Relaxed structures from a DFT study of H on N's site at the threading mixed (a+c) dislocation in GaN (P63mc)

They can include metastable forms and reference structures, such as a clean host or a free molecule. Learned potentials proposed many of the starting structures, and made any amorphous part.

The defect in the dipole's cell (Ga336HN335, charge +1, net moment 1 μB), relaxed in r2SCAN:
672
Lattice="19.2073 -19.3712 2.4399 18.9034 19.3712 -3.2153 0 0 10.3674" pbc="T T T"
N 21.716 9.214 -1.768
N 16.97 11.992 -1.825
N 23.346 11.994 -1.782
N 20.184 11.981 -1.733
N 15.571 14.848 -1.717
N 18.777 14.765 -1.612
N 21.948 14.761 -1.612
Ga 28.04 7.45 -1.512
Ga 13.707 10.104 -1.542
Ga 26.453 10.163 -1.371
N 20.652 17.539 -1.396
N 17.483 17.579 -1.375
Ga 16.911 10.11 -1.251
Ga 24.913 7.425 -1.204
Ga 23.307 10.157 -1.172
Ga 24.948 12.916 -1.177
Ga 15.388 12.959 -1.247
Ga 26.616 4.719 -1.136
Ga 18.553 7.345 -1.134
Ga 21.761 7.386 -1.083
Ga 20.127 10.129 -1.132
Ga 18.603 12.896 -1.088
Ga 21.792 12.906 -1.068
Ga 20.333 4.612 -0.918
Ga 23.506 4.65 -0.947
Ga 17.241 15.708 -0.925
Ga 20.404 15.676 -0.9
Ga 28.585 2.097 -0.808
Ga 25.442 1.926 -0.718
Ga 19.118 18.462 -0.666
Ga 35.345 0.983 -0.585
Ga 32.205 1.263 -0.586
Ga 19.134 1.823 -0.634
Ga 22.29 1.869 -0.65
Ga 30.294 -0.494 -0.491
Ga 24.182 -0.88 -0.36
Ga 27.29 -0.762 -0.387
N 32.566 4.781 -0.375
N 7.081 4.642 -0.278
Ga 12.849 0.54 -0.127
Ga 34.169 3.788 -0.101
N 10.355 4.578 -0.111
N 8.859 7.395 -0.069
Ga 29.16 -3.385 0.015
Ga 9.886 0.843 0.035
Ga 6.74 0.914 0.05
Ga 3.578 0.923 0.072
N 10.517 10.204 0.084
N 12.118 7.325 0.219
Ga 16.779 -3.799 0.306
Ga 5.446 3.697 0.271
Ga 8.656 3.665 0.335
N 29.549 4.802 0.26
N 13.716 4.409 0.4
N 27.977 7.472 0.427
N 13.739 10.158 0.429
Ga 7.205 6.467 0.452
Ga 11.928 3.573 0.558
Ga 10.425 6.41 0.639
N 15.333 7.275 0.597
N 26.406 10.185 0.573
N 12.198 -4.773 0.72
Ga 31.184 4.093 0.713
N 24.891 7.419 0.742
N 16.926 10.117 0.714
N 15.404 12.97 0.718
Ga 31.292 -6.651 0.84
Ga 15.391 -6.588 0.824
N 26.591 4.691 0.805
N 18.568 7.328 0.829
N 20.122 10.133 0.824
N 23.282 10.167 0.778
N 24.901 12.948 0.772
N 10.641 -7.438 0.88
N 17.129 4.503 0.926
Ga 29.603 6.609 0.878
N 21.761 7.374 0.87
Ga 12.08 9.197 0.869
N 18.594 12.916 0.872
N 21.762 12.929 0.885
N 20.361 4.581 1.042
N 23.52 4.623 1.003
Ga 13.674 6.282 1.02
N 17.212 15.731 1.034
N 33.532 -1.628 1.095
N 28.647 2.012 1.142
Ga 28.018 9.275 1.058
Ga 13.753 12.003 1.12
N 20.364 15.709 1.055
N 7.554 -7.388 1.238
Ga 13.839 -4.064 1.179
N 25.486 1.88 1.241
Ga 15.295 9.152 1.208
Ga 12.273 -6.584 1.329
N 9.229 -4.666 1.268
N 16.009 1.637 1.347
N 19.163 1.78 1.325
N 22.325 1.835 1.307
Ga 26.501 6.534 1.308
Ga 24.883 9.249 1.343
N 19.073 18.5 1.287
N 30.303 -0.521 1.425
N 35.377 1.046 1.371
N 32.25 1.332 1.351
Ga 28.19 3.839 1.397
Ga 16.959 6.392 1.409
Ga 18.524 9.19 1.42
Ga 16.969 11.966 1.392
Ga 10.691 -9.24 1.496
N 6.172 -4.607 1.505
Ga 33.343 -3.481 1.515
Ga 23.373 6.479 1.516
Ga 21.726 9.222 1.463
Ga 20.18 11.97 1.495
Ga 23.353 11.99 1.453
Ga 15.584 14.787 1.536
N 11.204 -1.984 1.562
N 21.066 -0.964 1.639
N 24.22 -0.92 1.593
N 27.346 -0.833 1.559
Ga 15.608 3.506 1.587
Ga 20.194 6.447 1.55
Ga 18.769 14.741 1.617
Ga 21.937 14.745 1.62
N 8.066 -1.847 1.69
N 14.76 -1.363 1.698
N 17.894 -1.057 1.71
Ga 18.811 3.65 1.739
Ga 25.132 3.737 1.669
Ga 9.167 -6.504 1.78
Ga 10.832 -3.822 1.848
N 4.91 -1.83 1.777
Ga 35.189 -0.821 1.819
N 12.832 0.571 1.802
Ga 21.995 3.698 1.758
N 34.142 3.868 1.832
Ga 17.473 17.547 1.85
Ga 20.634 17.518 1.834
N 23 -3.71 1.909
N 26.182 -3.668 1.917
N 29.381 -3.515 1.901
Ga 32.114 -0.579 1.927
N 19.854 -3.75 2
N 3.605 0.946 2.026
N 6.765 0.943 2.004
N 9.902 0.886 1.986
Ga 23.96 0.954 2.018
Ga 27.147 1.047 1.962
Ga 30.366 1.495 2.026
N 23.072 -14.723 2.131
N 24.8 -6.46 2.132
Ga 7.777 -3.707 2.14
Ga 17.666 0.828 2.095
Ga 20.799 0.911 2.061
N 19.903 -14.72 2.204
N 24.826 -11.968 2.247
N 23.262 -9.227 2.245
N 21.61 -6.489 2.166
N 16.759 -3.882 2.242
Ga 14.652 0.577 2.246
Ga 33.858 2.019 2.156
N 5.473 3.722 2.229
N 21.628 -11.98 2.269
N 20.086 -9.248 2.349
N 26.48 -9.198 2.3
N 28.046 -6.4 2.271
Ga 4.653 -3.689 2.272
Ga 25.856 -1.782 2.321
Ga 29.028 -1.657 2.278
N 8.689 3.702 2.297
N 16.784 -14.658 2.398
N 18.472 -11.969 2.433
N 18.464 -6.54 2.359
Ga 19.542 -1.884 2.421
Ga 22.696 -1.837 2.351
Ga 12.881 -1.404 2.404
Ga 9.713 -1.001 2.388
N 7.229 6.487 2.411
Ga 16.384 -2.036 2.524
Ga 3.37 -0.918 2.514
Ga 6.534 -0.927 2.463
N 11.964 3.601 2.518
N 31.061 3.753 2.525
Ga 19.62 -18.446 2.56
N 16.931 -9.257 2.613
Ga 24.628 -4.583 2.621
N 10.462 6.433 2.605
Ga 21.48 -15.68 2.739
N 31.364 -6.37 2.723
Ga 21.467 -4.624 2.664
Ga 27.894 -4.477 2.678
Ga 11.567 1.701 2.716
Ga 8.392 1.82 2.731
Ga 5.223 1.853 2.724
N 15.332 -11.937 2.752
Ga 23.221 -7.373 2.818
N 15.333 -6.559 2.763
Ga 18.374 -4.685 2.843
Ga 2.06 1.853 2.757
N 29.542 6.539 2.816
N 12.113 9.2 2.84
Ga 18.341 -15.67 2.858
Ga 20.06 -12.916 2.946
Ga 23.22 -12.907 2.853
Ga 21.688 -10.154 2.929
Ga 24.864 -10.126 2.898
Ga 20.077 -7.411 2.935
Ga 26.421 -7.323 2.861
Ga 7.101 4.613 2.945
Ga 32.669 4.684 2.874
Ga 28.068 -10.121 3.026
N 13.783 -9.24 3.007
N 13.721 -3.774 2.996
N 13.733 6.3 2.997
N 27.968 9.243 2.998
Ga 18.546 -10.162 3.114
Ga 29.631 -7.287 3.146
Ga 10.36 4.531 3.102
Ga 8.843 7.372 3.148
N 13.721 12.068 3.078
Ga 16.936 -12.883 3.183
N 12.201 -11.895 3.197
Ga 16.959 -7.441 3.225
N 15.308 9.173 3.178
N 12.211 -6.526 3.269
Ga 15.309 -4.721 3.319
N 28.096 3.738 3.337
N 26.447 6.486 3.252
N 24.853 9.231 3.289
Ga 10.47 10.175 3.301
Ga 15.409 -10.143 3.444
N 10.634 -9.206 3.437
Ga 31.594 -4.497 3.352
N 33.307 -3.492 3.442
N 16.979 6.38 3.374
Ga 12.077 7.294 3.429
N 18.53 9.194 3.38
N 21.715 9.213 3.416
N 16.967 11.993 3.358
N 23.346 11.993 3.402
N 15.536 3.523 3.522
Ga 29.693 4.747 3.505
N 20.181 6.426 3.506
N 23.338 6.447 3.466
N 20.182 11.982 3.452
N 15.566 14.832 3.497
Ga 13.828 -12.8 3.595
N 25.069 3.679 3.615
Ga 13.752 4.414 3.637
Ga 13.675 10.155 3.647
N 18.774 14.763 3.578
N 21.947 14.76 3.574
Ga 13.835 -7.445 3.664
N 9.106 -6.461 3.723
N 18.765 3.622 3.697
N 21.945 3.655 3.712
Ga 28.04 7.449 3.671
N 10.736 -3.736 3.783
N 35.151 -0.798 3.769
Ga 15.296 7.283 3.808
Ga 26.453 10.163 3.813
N 20.653 17.537 3.79
N 17.484 17.574 3.81
Ga 12.263 -10.106 3.866
N 32.111 -0.587 3.861
N 27.09 0.975 3.921
Ga 16.904 10.111 3.931
Ga 15.361 12.933 3.931
Ga 12.348 -4.727 3.966
N 17.617 0.789 4.044
N 20.747 0.862 4.014
N 23.902 0.899 3.974
N 30.299 1.341 3.963
Ga 26.618 4.715 4.048
Ga 18.551 7.346 4.05
Ga 24.914 7.423 3.98
Ga 23.306 10.157 4.012
Ga 24.948 12.916 4.008
Ga 10.708 -7.416 4.125
N 7.709 -3.656 4.086
N 33.851 2.089 4.105
Ga 17.082 4.553 4.139
Ga 21.761 7.385 4.101
Ga 20.125 10.128 4.052
Ga 18.597 12.893 4.098
Ga 21.791 12.905 4.116
N 4.599 -3.648 4.222
N 28.98 -1.775 4.241
N 14.615 0.551 4.178
Ga 23.509 4.646 4.237
N 22.65 -1.889 4.305
N 25.817 -1.843 4.276
Ga 33.519 -1.701 4.329
N 12.825 -1.324 4.339
N 9.653 -0.947 4.348
Ga 20.334 4.611 4.266
Ga 17.239 15.705 4.273
Ga 20.401 15.675 4.287
N 19.493 -1.938 4.375
N 6.475 -0.879 4.418
Ga 28.597 2.084 4.379
N 19.645 -18.415 4.514
Ga 7.582 -7.387 4.479
Ga 9.261 -4.691 4.512
N 16.382 -2.114 4.473
N 3.317 -0.877 4.467
Ga 19.136 1.823 4.55
Ga 22.296 1.866 4.534
Ga 25.455 1.913 4.466
Ga 19.117 18.46 4.518
N 21.42 -4.665 4.615
N 24.605 -4.622 4.579
Ga 35.361 0.993 4.598
Ga 32.211 1.256 4.593
Ga 15.985 1.712 4.57
N 21.498 -15.657 4.692
Ga 6.169 -4.623 4.742
N 27.868 -4.549 4.661
Ga 30.322 -0.53 4.678
N 11.504 1.789 4.674
N 2.011 1.893 4.709
N 5.179 1.894 4.678
N 8.352 1.87 4.687
N 18.348 -15.635 4.806
N 23.23 -12.89 4.807
N 23.202 -7.39 4.773
N 26.426 -7.346 4.824
N 18.298 -4.743 4.787
Ga 11.152 -2.071 4.797
Ga 24.203 -0.885 4.822
Ga 27.35 -0.813 4.785
N 32.57 4.785 4.809
N 20.053 -12.899 4.895
N 21.675 -10.152 4.88
N 24.872 -10.123 4.855
N 20.032 -7.432 4.882
Ga 8.037 -1.881 4.917
Ga 14.732 -1.283 4.936
Ga 17.875 -0.996 4.933
Ga 21.045 -0.925 4.866
N 7.083 4.643 4.906
N 28.097 -10.12 4.989
Ga 4.887 -1.851 5.006
N 16.907 -12.861 5.124
N 18.51 -10.163 5.058
N 29.681 -7.318 5.094
Ga 22.981 -3.675 5.135
Ga 26.173 -3.629 5.124
Ga 12.851 0.54 5.057
Ga 34.171 3.79 5.082
N 10.356 4.579 5.073
N 8.859 7.397 5.115
N 16.891 -7.473 5.168
N 31.182 -4.46 5.201
Ga 19.843 -3.71 5.233
Ga 9.888 0.843 5.219
Ga 6.742 0.915 5.233
Ga 18.114 -17.492 5.277
N 15.192 -4.813 5.256
Ga 29.438 -3.558 5.275
Ga 3.583 0.924 5.256
N 10.514 10.21 5.276
Ga 19.958 -14.75 5.439
Ga 23.109 -14.749 5.361
N 15.352 -10.162 5.385
Ga 21.608 -6.461 5.398
Ga 24.778 -6.431 5.359
N 29.547 4.805 5.443
N 12.117 7.331 5.403
N 13.758 -12.847 5.534
Ga 21.657 -11.989 5.502
Ga 24.833 -11.978 5.473
Ga 23.264 -9.215 5.474
Ga 26.46 -9.193 5.52
Ga 27.992 -6.376 5.481
Ga 16.782 -3.799 5.489
Ga 5.448 3.698 5.455
Ga 8.657 3.665 5.518
Ga 16.859 -14.703 5.639
Ga 20.111 -9.238 5.586
N 13.76 -7.481 5.604
Ga 18.485 -6.51 5.599
N 13.716 4.413 5.585
Ga 7.206 6.468 5.634
N 27.976 7.473 5.611
N 13.712 10.197 5.618
Ga 18.523 -11.985 5.673
Ga 11.929 3.574 5.742
N 12.2 -10.138 5.805
Ga 10.426 6.413 5.821
N 15.327 7.289 5.78
N 26.405 10.186 5.757
Ga 16.978 -9.267 5.855
Ga 31.239 -6.309 5.857
N 12.199 -4.773 5.904
Ga 31.186 4.102 5.892
N 24.89 7.42 5.925
N 16.919 10.127 5.896
N 15.371 12.974 5.895
Ga 15.396 -11.972 5.994
Ga 15.391 -6.587 6.008
N 26.591 4.692 5.989
N 18.566 7.333 6.012
Ga 12.077 9.204 6.047
N 20.117 10.137 6.008
N 23.28 10.169 5.961
N 24.897 12.949 5.956
N 10.641 -7.438 6.064
N 17.127 4.507 6.109
Ga 29.602 6.612 6.062
N 21.759 7.376 6.054
N 18.575 12.919 6.056
N 21.755 12.931 6.069
N 20.36 4.583 6.225
N 23.52 4.624 6.187
Ga 13.673 6.287 6.202
Ga 28.017 9.277 6.242
Ga 13.677 12.082 6.244
N 17.128 15.727 6.221
N 20.334 15.707 6.24
Ga 13.84 -9.269 6.25
N 33.529 -1.629 6.287
N 28.651 2.012 6.329
Ga 12.269 -11.932 6.441
N 7.553 -7.388 6.422
Ga 13.84 -4.064 6.362
N 25.488 1.878 6.423
Ga 15.281 9.174 6.378
Ga 12.273 -6.584 6.513
N 9.229 -4.666 6.452
N 32.252 1.327 6.534
N 16.009 1.639 6.531
N 19.163 1.782 6.508
N 22.326 1.835 6.49
Ga 26.5 6.535 6.492
Ga 24.881 9.25 6.526
N 19.052 18.494 6.471
Ga 33.351 -3.473 6.639
N 30.308 -0.533 6.602
N 35.378 1.04 6.558
Ga 28.191 3.841 6.579
Ga 16.955 6.399 6.59
Ga 18.517 9.197 6.602
Ga 21.722 9.224 6.646
Ga 16.942 11.978 6.574
Ga 23.348 11.992 6.636
Ga 10.69 -9.24 6.68
N 6.172 -4.608 6.69
N 11.204 -1.984 6.746
N 27.352 -0.844 6.734
Ga 20.192 6.449 6.733
Ga 23.372 6.48 6.699
Ga 20.169 11.975 6.677
Ga 15.439 14.793 6.688
N 21.067 -0.963 6.822
N 24.224 -0.921 6.777
Ga 15.608 3.508 6.77
Ga 18.721 14.745 6.798
Ga 21.919 14.747 6.803
N 8.067 -1.848 6.874
N 14.761 -1.361 6.882
N 17.895 -1.056 6.894
Ga 18.81 3.652 6.922
Ga 21.995 3.699 6.941
Ga 25.132 3.737 6.85
Ga 9.166 -6.504 6.964
Ga 10.832 -3.822 7.032
N 4.911 -1.83 6.961
Ga 35.192 -0.824 7.007
N 12.832 0.571 6.985
N 34.143 3.867 7.015
Ga 17.444 17.541 7.034
Ga 20.619 17.517 7.016
N 23.005 -3.708 7.09
N 26.195 -3.667 7.088
Ga 32.112 -0.571 7.115
Ga 27.146 1.045 7.134
N 18.065 -17.448 7.229
N 19.857 -3.749 7.183
N 29.439 -3.544 7.248
N 3.606 0.946 7.21
N 6.765 0.943 7.188
N 9.902 0.886 7.17
Ga 20.799 0.912 7.244
Ga 23.96 0.955 7.201
Ga 30.371 1.51 7.209
N 23.074 -14.723 7.315
N 21.611 -6.488 7.35
N 24.801 -6.46 7.318
Ga 7.777 -3.707 7.324
Ga 17.666 0.829 7.278
Ga 33.859 2.018 7.338
N 19.906 -14.717 7.388
N 24.826 -11.969 7.43
N 23.262 -9.226 7.428
N 16.76 -3.881 7.425
Ga 14.653 0.577 7.429
N 5.473 3.722 7.412
N 21.629 -11.979 7.452
N 20.087 -9.247 7.533
N 26.478 -9.199 7.482
N 18.464 -6.539 7.542
N 28.036 -6.404 7.45
Ga 4.652 -3.689 7.457
Ga 22.696 -1.837 7.533
Ga 25.853 -1.782 7.501
Ga 29.013 -1.629 7.453
N 8.689 3.702 7.481
N 16.786 -14.656 7.582
N 18.473 -11.968 7.617
Ga 19.542 -1.883 7.604
Ga 12.881 -1.404 7.588
Ga 9.713 -1.001 7.572
Ga 6.534 -0.928 7.647
N 7.229 6.489 7.594
Ga 19.628 -18.442 7.743
Ga 16.385 -2.035 7.707
Ga 3.369 -0.919 7.698
N 11.965 3.601 7.702
N 31.06 3.75 7.702
N 16.931 -9.256 7.796
Ga 21.468 -4.623 7.846
Ga 24.627 -4.583 7.798
N 10.462 6.432 7.788
Ga 21.482 -15.679 7.923
N 15.333 -11.935 7.936
N 15.333 -6.558 7.946
N 31.295 -6.254 7.854
Ga 27.832 -4.503 7.864
Ga 11.568 1.701 7.899
Ga 8.392 1.819 7.915
Ga 2.06 1.852 7.941
Ga 5.223 1.853 7.908
Ga 18.345 -15.666 8.042
Ga 23.22 -12.906 8.037
Ga 23.221 -7.372 8.002
Ga 26.42 -7.33 8.047
Ga 18.375 -4.685 8.026
N 29.543 6.539 8
N 12.118 9.197 8.024
Ga 20.062 -12.915 8.13
Ga 21.689 -10.153 8.113
Ga 24.863 -10.127 8.081
Ga 20.077 -7.411 8.119
Ga 7.101 4.613 8.129
Ga 32.668 4.681 8.058
Ga 28.07 -10.116 8.202
N 13.783 -9.239 8.19
Ga 31.082 -4.322 8.213
N 13.721 -3.774 8.179
N 13.735 6.298 8.181
N 27.969 9.243 8.182
N 13.764 12.037 8.232
Ga 18.546 -10.161 8.297
Ga 29.658 -7.269 8.272
Ga 10.36 4.529 8.286
Ga 8.842 7.369 8.332
Ga 16.937 -12.882 8.367
N 12.201 -11.894 8.381
Ga 16.96 -7.44 8.409
N 26.446 6.489 8.435
N 15.328 9.157 8.352
N 12.211 -6.525 8.452
Ga 15.309 -4.72 8.503
N 33.008 -3.577 8.536
N 28.094 3.745 8.518
N 24.854 9.232 8.472
Ga 10.463 10.146 8.486
Ga 15.409 -10.141 8.628
N 10.634 -9.206 8.621
N 16.983 6.376 8.556
N 23.337 6.449 8.649
Ga 12.078 7.284 8.614
N 18.533 9.193 8.563
N 15.536 3.522 8.705
Ga 29.694 4.747 8.688
N 20.181 6.426 8.69
Ga 13.829 -12.796 8.779
Ga 13.835 -7.444 8.848
N 25.065 3.686 8.796
Ga 13.751 4.411 8.82
N 9.104 -6.461 8.907
N 18.765 3.621 8.88
N 21.943 3.657 8.895
Ga 12.263 -10.105 9.049
N 10.734 -3.736 8.967
N 35.107 -0.823 8.952
N 32.076 -0.581 9.049
Ga 15.303 7.271 8.991
N 27.07 0.996 9.094
N 30.291 1.36 9.146
Ga 12.348 -4.726 9.15
N 17.615 0.789 9.227
N 20.743 0.862 9.197
N 23.894 0.903 9.157
Ga 10.707 -7.415 9.309
N 7.704 -3.656 9.27
N 33.845 2.087 9.286
Ga 17.084 4.55 9.323
N 4.588 -3.649 9.407
N 28.909 -1.681 9.401
N 14.613 0.551 9.362
N 22.637 -1.89 9.487
N 25.792 -1.837 9.458
Ga 33.453 -1.724 9.509
N 12.823 -1.324 9.523
N 9.65 -0.947 9.531
N 19.487 -1.939 9.558
N 6.471 -0.88 9.602
N 19.645 -18.417 9.699
Ga 7.579 -7.385 9.663
Ga 9.258 -4.69 9.696
N 16.38 -2.115 9.657
N 3.308 -0.879 9.651
N 21.407 -4.668 9.797
N 24.57 -4.627 9.755
N 27.758 -4.559 9.817
H 30.602 -4.144 9.815
Ga 15.983 1.712 9.754
N 21.498 -15.658 9.876
Ga 6.162 -4.622 9.926
N 11.502 1.789 9.857
N 2.006 1.89 9.893
N 5.175 1.893 9.862
N 8.35 1.87 9.871
N 18.347 -15.637 9.991
N 23.23 -12.89 9.991
N 24.873 -10.123 10.039
N 23.202 -7.393 9.957
N 26.436 -7.346 10.012
N 18.293 -4.744 9.97
Ga 11.151 -2.071 9.98
N 20.053 -12.9 10.079
N 21.674 -10.153 10.063
N 20.031 -7.433 10.066
Ga 8.034 -1.881 10.101
Ga 14.73 -1.283 10.12
Ga 17.871 -0.996 10.117
Ga 21.036 -0.923 10.051
N 18.51 -10.164 10.242
N 28.096 -10.117 10.17
Ga 4.88 -1.851 10.19
N 16.906 -12.862 10.308
N 29.715 -7.283 10.272
Ga 22.96 -3.675 10.321
Ga 26.103 -3.622 10.327
N 16.89 -7.474 10.352
N 15.19 -4.814 10.44
Ga 19.835 -3.71 10.417
Ga 18.114 -17.494 10.461
Ga 23.109 -14.749 10.544
Ga 24.776 -6.432 10.543
Ga 19.958 -14.751 10.623
N 15.351 -10.163 10.569
Ga 21.606 -6.463 10.582
N 13.758 -12.849 10.719
Ga 21.657 -11.99 10.686
Ga 24.833 -11.978 10.657
Ga 23.264 -9.217 10.659
Ga 26.457 -9.192 10.708
Ga 27.988 -6.357 10.679
Ga 16.858 -14.704 10.823
Ga 20.111 -9.239 10.77
N 13.759 -7.481 10.788
Ga 18.483 -6.511 10.783
Ga 18.523 -11.986 10.857
N 12.2 -10.138 10.989
Ga 16.977 -9.268 11.038
Ga 15.396 -11.974 11.178
Ga 13.839 -9.27 11.434
Ga 12.269 -11.932 11.624
N 18.054 -17.457 12.413
